Relaxed structures: In0.4375Ga0.5625As/Al0.625Ga0.375As on GaAs(001)

Each layer is strained to the substrate's lattice, and an alloy is one quasirandom cell.

A superlattice of the two layers (Al17As48Ga21In10), relaxed in r2SCAN:
96
Lattice="7.9917 0 0 0 7.9917 0 0 0 35.0819" pbc="T T T"
Ga 4.013 4.01 0.791
In 7.968 4.009 0.814
Ga 4.012 7.975 0.831
In 7.969 7.976 0.814
As 2.103 4.076 2.277
As 2.084 7.911 2.311
As 5.902 0.005 2.388
As 5.88 3.991 2.355
In 2.041 2.013 3.833
Ga 5.933 2.014 3.802
Ga 2.051 5.977 3.779
Ga 5.944 5.979 3.78
As 7.99 5.915 5.134
As 7.872 2.091 5.263
As 4.001 5.992 5.267
As 4.104 1.993 5.397
Ga 4.023 4.032 6.733
Ga 7.943 4.044 6.714
Ga 4.038 7.95 6.742
In 7.954 7.958 6.746
As 1.997 4.001 8.08
As 2.111 0.003 8.186
As 5.971 4.102 8.204
As 5.883 7.892 8.308
In 2.079 2.033 9.782
In 5.934 2.028 9.788
In 2.064 5.967 9.779
Ga 5.931 5.97 9.778
As 7.888 5.987 11.181
As 0.012 2.001 11.307
As 4.105 5.969 11.415
As 4.007 2.016 11.545
Ga 4.041 4.032 12.924
In 7.952 4.037 12.872
Ga 4.041 7.95 12.888
In 7.952 7.946 12.862
As 2.088 7.871 14.334
As 2.081 4.112 14.351
As 5.916 3.998 14.483
As 5.908 7.988 14.468
In 2.022 1.993 15.83
Ga 5.951 1.995 15.892
Ga 2.038 5.994 15.876
Ga 5.963 5.995 15.893
As 7.906 1.994 17.349
As 0.008 5.997 17.276
As 3.996 5.997 17.349
As 4.065 1.992 17.419
Al 7.978 4.011 18.727
Al 7.977 7.976 18.736
Ga 4.008 4.009 18.782
Al 4.009 7.975 18.791
As 1.982 3.996 20.164
As 6.01 4.013 20.192
As 1.984 7.99 20.167
As 6.007 7.972 20.197
Al 1.992 1.999 21.587
Al 6 1.999 21.591
Al 1.992 5.991 21.591
Al 5.999 5.991 21.624
As 0.001 1.996 23.011
As 3.995 1.998 23.002
As 0.008 5.995 23.024
As 3.989 5.993 23.014
Al 0.006 0.002 24.435
Ga 3.995 0.002 24.437
Ga 0.003 3.993 24.434
Ga 3.993 3.993 24.433
As 5.997 3.995 25.85
As 1.995 0.001 25.857
As 6 0 25.85
As 1.995 3.994 25.855
Al 1.992 1.999 27.268
Ga 5.998 1.999 27.271
Al 1.992 5.992 27.268
Ga 5.997 5.992 27.272
As 0.004 1.999 28.705
As 3.991 1.997 28.672
As 0.003 5.993 28.709
As 3.992 5.995 28.676
Al 0.001 0.003 30.129
Al 3.998 0.003 30.087
Al 0 3.993 30.133
Ga 3.997 3.993 30.088
As 2.025 0.002 31.53
As 5.97 0.009 31.521
As 2.023 3.994 31.54
As 5.97 3.987 31.53
Al 5.956 5.998 32.925
Al 2.041 1.994 32.963
Al 5.953 1.994 32.96
Al 2.043 5.998 32.955
As 7.98 5.992 34.245
As -0.001 1.997 34.277
As 4.018 6.003 34.432
As 3.999 1.987 34.464
